Relaxed crystal structures

Sr4IrZn3 (Pmm2), relaxed in r2SCAN:
{"group": "Pmm2", "cell": {"a": 4.456, "b": 4.566, "c": 11.6}, "sites": [["Sr", "1a", 0, 0, 0], ["Sr", "1b", 0, 0.5, 0.4607], ["Sr", "1c", 0.5, 0, 0.6925], ["Sr", "1d", 0.5, 0.5, 0.1981], ["Ir", "1a", 0, 0, 0.2831], ["Zn", "1b", 0, 0.5, 0.785], ["Zn", "1c", 0.5, 0, 0.3835], ["Zn", "1d", 0.5, 0.5, 0.895]]}

Sr4IrZn3 (Pmm2), relaxed in PBEsol:
{"group": "Pmm2", "cell": {"a": 4.391, "b": 4.464, "c": 11.584}, "sites": [["Sr", "1a", 0, 0, 0], ["Sr", "1b", 0, 0.5, 0.4596], ["Sr", "1c", 0.5, 0, 0.6897], ["Sr", "1d", 0.5, 0.5, 0.1977], ["Ir", "1a", 0, 0, 0.2797], ["Zn", "1b", 0, 0.5, 0.7813], ["Zn", "1c", 0.5, 0, 0.3845], ["Zn", "1d", 0.5, 0.5, 0.8955]]}

IrZnIn (Pmmm), relaxed in r2SCAN:
{"group": "Pmmm", "cell": {"a": 2.915, "b": 4.264, "c": 4.585}, "sites": [["Ir", "1a", 0, 0, 0], ["Zn", "1f", 0.5, 0.5, 0], ["In", "1d", 0.5, 0, 0.5]]}

Ir6Zn5Si (Immm), relaxed in r2SCAN:
{"group": "Immm", "cell": {"a": 4.217, "b": 6.02, "c": 12.66}, "sites": [["Ir", "4g", 0, 0.2648, 0], ["Ir", "8l", 0, 0.2418, 0.3398], ["Zn", "2b", 0, 0.5, 0.5], ["Zn", "4i", 0, 0, 0.1656], ["Zn", "4j", 0.5, 0, 0.3241], ["Si", "2c", 0.5, 0.5, 0]]}

Sr3IrZn3 (C2/m), relaxed in r2SCAN:
{"group": "C2/m", "cell": {"a": 11.462, "b": 4.39, "c": 15.749, "beta": 107.47}, "sites": [["Sr", "4i", 0.0246, 0, 0.3912], ["Sr", "4i", 0.1071, 0, 0.9214], ["Sr", "4i", 0.2561, 0, 0.2463], ["Ir", "4i", 0.2748, 0, 0.6166], ["Zn", "4i", 0.3111, 0, 0.4619], ["Zn", "4i", 0.4035, 0, 0.9196], ["Zn", "4i", 0.441, 0, 0.7617]]}

CaIrZn3 (P4/nmm), relaxed in r2SCAN:
{"group": "P4/nmm", "origin": 2, "cell": {"a": 6.134, "c": 5.111}, "sites": [["Ca", "2a", 0.75, 0.25, 0], ["Ir", "2c", 0.25, 0.25, 0.2796], ["Zn", "2c", 0.25, 0.25, 0.8039], ["Zn", "4e", 0, 0, 0.5]]}

CaIrZn3 (Pnma), relaxed in r2SCAN:
{"group": "Pnma", "cell": {"a": 8.556, "b": 4.186, "c": 10.697}, "sites": [["Ca", "4c", 0.2982, 0.25, 0.9766], ["Ir", "4c", 0.8547, 0.25, 0.8614], ["Zn", "4c", 0.9669, 0.25, 0.0847], ["Zn", "4c", 0.2073, 0.25, 0.2568], ["Zn", "4c", 0.5875, 0.25, 0.7735]]}

IrZnIn (Pnma), relaxed in r2SCAN:
{"group": "Pnma", "cell": {"a": 6.043, "b": 4.095, "c": 8.077}, "sites": [["In", "4c", 0.0618, 0.25, 0.6455], ["Zn", "4c", 0.1243, 0.25, 0.0151], ["Ir", "4c", 0.7511, 0.25, 0.1743]]}

Sr3IrZn3 (Imm2), relaxed in r2SCAN:
{"group": "Imm2", "cell": {"a": 4.488, "b": 4.375, "c": 19.688}, "sites": [["Sr", "2b", 0, 0.5, 0], ["Sr", "2a", 0, 0, 0.1917], ["Sr", "2a", 0, 0, 0.8331], ["Zn", "2a", 0, 0, 0.3793], ["Zn", "2a", 0, 0, 0.6402], ["Ir", "2b", 0, 0.5, 0.4402], ["Zn", "2b", 0, 0.5, 0.5661]]}
